Relaxed structures: Pnma PdSi(011) on P6/mmm SrAg5(10-10)

2 cells of PdSi(011) on 3 of SrAg5(10-10), with [100] along [1-210]; the film is strained by +1.7% and −3.0% in the plane and +0.4% along its normal. The learned potential PET-MAD placed the film on the substrate, for up to three pairs of terminations. DFT then relaxed up to 6 Å on each side of the interface, with the rest of the substrate held and the rest of the film rigid, and the same atoms of each slab alone.

The interface (45 Ag, 32 Pd, 32 Si and 9 Sr atoms), relaxed in r2SCAN+rVV10:
118
Lattice="0 5.6969 0 -13.6442 0 0 0 0 38.4" pbc="T T F"
Ag -9.101 0.001 6.505
Ag -4.553 0.001 6.505
Ag -0.005 0.001 6.505
Ag -11.374 1.386 7.241
Ag -6.825 1.386 7.241
Ag -2.277 1.386 7.241
Ag -11.374 4.315 7.241
Ag -6.826 4.315 7.241
Ag -2.278 4.315 7.241
Ag -9.1 2.851 7.857
Ag -4.552 2.851 7.857
Ag -0.004 2.851 7.857
Sr -9.099 0.001 9.623
Sr -4.551 0.001 9.623
Sr -0.003 0.001 9.623
Ag -11.371 2.85 9.621
Ag -6.823 2.85 9.621
Ag -2.275 2.85 9.621
Ag -9.096 2.848 11.243
Ag -4.548 2.848 11.243
Ag 0 2.848 11.243
Ag -11.37 1.424 12.065
Ag -6.822 1.424 12.065
Ag -2.274 1.424 12.065
Ag -11.37 4.273 12.065
Ag -6.822 4.273 12.065
Ag -2.274 4.273 12.065
Ag -9.096 0 12.887
Ag -4.548 0 12.887
Ag 0 0 12.887
Ag -11.37 0 14.532
Ag -6.822 0 14.532
Ag -2.274 0 14.532
Sr -9.096 2.848 14.532
Sr -4.548 2.848 14.532
Sr 0 2.848 14.532
Ag -9.095 0.01 16.209
Ag -13.642 5.686 16.198
Ag -4.54 5.689 16.161
Ag -6.852 4.306 16.946
Ag -11.378 1.359 16.962
Ag -6.76 1.446 16.982
Ag -2.31 1.453 16.973
Ag -11.357 4.207 16.97
Ag -2.241 4.318 16.997
Ag -4.542 3.005 17.697
Ag -9.032 2.752 17.761
Ag -0.041 2.807 17.787
Ag -11.332 2.686 19.297
Ag -2.434 2.909 19.438
Ag -6.677 3.019 19.415
Sr -4.615 0.245 19.489
Sr -9.092 5.549 19.597
Sr -0.039 5.66 19.565
Si -4.555 3.298 21.114
Si -8.053 2.586 21.355
Si -1.024 2.608 21.368
Si -11.407 3.55 21.482
Pd -6.6 4.423 22.066
Pd -10.054 1.61 22.238
Pd -3.183 1.581 22.156
Pd -2.552 4.397 22.242
Pd -5.945 1.621 22.38
Pd -13.46 4.444 22.421
Pd -12.771 1.653 22.515
Pd -9.352 4.382 22.578
Si -4.571 5.407 23.02
Si -7.954 0.566 23.081
Si -1.206 0.595 23.111
Si -11.389 5.472 23.178
Si -2.606 2.662 24.221
Si -6.005 3.4 24.191
Si -9.403 2.605 24.337
Si -12.818 3.368 24.423
Pd -4.619 1.558 25.03
Pd -1.234 4.482 25.041
Pd -11.438 1.517 25.092
Pd -8.008 4.469 25.093
Pd -7.417 1.604 25.34
Pd -4.043 4.414 25.327
Pd -0.638 1.599 25.386
Pd -10.824 4.407 25.401
Si -9.432 0.557 26.201
Si -2.669 0.552 26.179
Si -12.883 5.449 26.203
Si -6.036 5.471 26.186
Si -10.983 2.58 27.234
Si -4.161 2.58 27.234
Si -7.567 3.432 27.232
Si -0.745 3.432 27.232
Pd -13.024 1.574 28.036
Pd -6.201 1.574 28.036
Pd -9.609 4.434 28.031
Pd -2.787 4.434 28.031
Pd -8.991 1.61 28.352
Pd -2.169 1.61 28.352
Pd -12.402 4.394 28.356
Pd -5.58 4.394 28.356
Si -11.045 0.57 29.138
Si -4.223 0.57 29.138
Si -7.634 5.439 29.137
Si -0.812 5.439 29.137
Si -12.472 2.602 30.29
Si -5.65 2.602 30.29
Si -9.063 3.41 30.284
Si -2.241 3.41 30.284
Pd -7.689 1.504 30.907
Pd -0.867 1.504 30.907
Pd -11.099 4.508 30.91
Pd -4.277 4.508 30.91
Pd -10.425 1.574 31.204
Pd -3.603 1.574 31.204
Pd -7.016 4.434 31.204
Pd -0.194 4.434 31.204
Si -12.497 0.622 31.965
Si -5.675 0.622 31.965
Si -9.085 5.385 31.966
Si -2.263 5.385 31.966

The strained slab of Pnma PdSi(011) alone (32 Pd and 32 Si atoms), relaxed in r2SCAN+rVV10:
64
Lattice="0 5.6969 0 -13.6442 0 0 0 0 24" pbc="T T F"
Si -7.936 2.554 6.671
Si -1.114 2.554 6.671
Si -11.347 3.462 6.671
Si -4.525 3.462 6.671
Pd -9.997 1.599 7.519
Pd -3.175 1.599 7.519
Pd -13.408 4.417 7.519
Pd -6.586 4.417 7.519
Pd -12.73 1.655 7.756
Pd -5.908 1.655 7.757
Pd -9.319 4.361 7.757
Pd -2.497 4.361 7.757
Si -7.947 0.567 8.38
Si -1.125 0.567 8.38
Si -11.358 5.449 8.379
Si -4.536 5.449 8.38
Si -9.358 2.625 9.563
Si -2.536 2.625 9.563
Si -12.769 3.39 9.562
Si -5.947 3.39 9.562
Pd -11.391 1.549 10.345
Pd -4.568 1.549 10.345
Pd -7.979 4.466 10.345
Pd -1.157 4.466 10.345
Pd -7.389 1.6 10.641
Pd -0.567 1.6 10.641
Pd -10.801 4.415 10.64
Pd -3.979 4.415 10.64
Si -9.415 0.555 11.468
Si -2.593 0.555 11.468
Si -12.825 5.46 11.47
Si -6.003 5.46 11.47
Si -10.946 2.582 12.514
Si -4.124 2.582 12.514
Si -7.53 3.434 12.512
Si -0.708 3.434 12.512
Pd -12.986 1.576 13.315
Pd -6.164 1.576 13.315
Pd -9.572 4.436 13.31
Pd -2.75 4.436 13.31
Pd -8.954 1.613 13.631
Pd -2.132 1.613 13.631
Pd -12.365 4.397 13.635
Pd -5.543 4.397 13.635
Si -11.008 0.572 14.417
Si -4.186 0.572 14.417
Si -7.596 5.441 14.416
Si -0.774 5.441 14.416
Si -12.435 2.604 15.569
Si -5.613 2.604 15.569
Si -9.026 3.412 15.563
Si -2.204 3.412 15.563
Pd -7.652 1.507 16.186
Pd -0.83 1.507 16.186
Pd -11.062 4.51 16.189
Pd -4.24 4.51 16.189
Pd -10.388 1.576 16.483
Pd -3.566 1.576 16.483
Pd -6.979 4.437 16.483
Pd -0.157 4.437 16.483
Si -12.46 0.625 17.245
Si -5.638 0.625 17.245
Si -9.048 5.387 17.245
Si -2.226 5.387 17.245

The interface (45 Ag, 32 Pd, 32 Si and 9 Sr atoms), relaxed in r2SCAN+rVV10:
118
Lattice="0 5.6969 0 -13.6442 0 0 0 0 38.4" pbc="T T F"
Ag -11.375 0.001 6.816
Ag -6.827 0.001 6.816
Ag -2.279 0.001 6.816
Sr -9.096 2.85 6.877
Sr -4.548 2.85 6.877
Sr 0 2.85 6.877
Ag -9.102 0.003 8.448
Ag -4.554 0.003 8.448
Ag -0.006 0.003 8.448
Ag -11.372 1.429 9.24
Ag -6.824 1.429 9.24
Ag -2.276 1.429 9.24
Ag -11.371 4.263 9.24
Ag -6.823 4.263 9.24
Ag -2.275 4.263 9.24
Ag -9.098 2.848 10.085
Ag -4.55 2.848 10.085
Ag -0.002 2.848 10.085
Sr -9.096 0 11.702
Sr -4.548 0 11.702
Sr 0 0 11.702
Ag -11.37 2.848 11.702
Ag -6.822 2.848 11.702
Ag -2.274 2.848 11.702
Ag -9.096 2.848 13.347
Ag -4.548 2.848 13.347
Ag 0 2.848 13.347
Ag -11.37 1.424 14.169
Ag -6.822 1.424 14.169
Ag -2.274 1.424 14.169
Ag -11.37 4.273 14.169
Ag -6.822 4.273 14.169
Ag -2.274 4.273 14.169
Ag -9.096 0 14.991
Ag -4.548 0 14.991
Ag 0 0 14.991
Ag -6.821 0.014 16.602
Ag -2.268 0.051 16.613
Sr -4.537 2.82 16.65
Sr -9.097 2.867 16.616
Sr -0.048 2.884 16.611
Ag -11.373 5.648 16.636
Ag -4.544 5.668 18.309
Ag -9.083 0.043 18.359
Ag -0.003 0.032 18.366
Ag -11.427 1.642 18.831
Ag -6.839 4.145 18.916
Ag -2.311 4.245 18.956
Ag -6.776 1.4 19.051
Ag -2.27 1.482 19.112
Ag -11.29 4.377 19.238
Ag -9.068 2.738 19.808
Ag -0.008 3.037 19.796
Ag -4.555 2.907 19.922
Si -4.246 0.468 20.898
Si -0.792 5.31 20.934
Si -7.698 5.347 21.001
Si -11 0.533 21.052
Pd -13.105 1.435 21.92
Pd -6.29 1.491 21.89
Pd -2.882 4.329 21.852
Pd -9.723 4.352 21.958
Pd -2.225 1.405 22.077
Pd -12.466 4.378 22.136
Pd -5.648 4.411 22.1
Pd -9.034 1.41 22.253
Si -11.096 2.492 22.845
Si -4.252 2.489 22.825
Si -7.661 3.335 22.838
Si -0.865 3.306 22.814
Si -5.724 0.43 23.948
Si -2.327 5.372 23.932
Si -12.56 0.409 23.989
Si -9.13 5.361 24.03
Pd -0.946 1.505 24.743
Pd -4.347 4.285 24.746
Pd -7.737 1.52 24.785
Pd -11.176 4.276 24.761
Pd -10.576 1.449 25.083
Pd -3.757 1.444 25.077
Pd -0.356 4.339 25.072
Pd -7.156 4.351 25.089
Si -12.615 2.497 25.888
Si -5.771 2.509 25.898
Si -9.19 3.292 25.893
Si -2.38 3.29 25.886
Si -7.307 0.474 26.932
Si -0.485 0.474 26.932
Si -10.723 5.32 26.934
Si -3.901 5.32 26.934
Pd -9.349 1.476 27.731
Pd -2.527 1.476 27.731
Pd -12.763 4.314 27.736
Pd -5.941 4.314 27.736
Pd -12.142 1.437 28.056
Pd -5.32 1.437 28.056
Pd -8.731 4.35 28.052
Pd -1.909 4.35 28.052
Si -7.373 2.482 28.837
Si -0.551 2.482 28.837
Si -10.785 3.31 28.838
Si -3.963 3.31 28.838
Si -8.803 0.453 29.984
Si -1.98 0.453 29.984
Si -12.211 5.342 29.99
Si -5.389 5.342 29.99
Pd -10.839 1.55 30.609
Pd -4.017 1.55 30.609
Pd -7.428 4.244 30.607
Pd -0.607 4.244 30.607
Pd -13.578 1.477 30.904
Pd -6.756 1.477 30.904
Pd -10.165 4.314 30.904
Pd -3.342 4.314 30.904
Si -8.825 2.428 31.666
Si -2.003 2.428 31.666
Si -12.237 3.362 31.665
Si -5.415 3.362 31.665
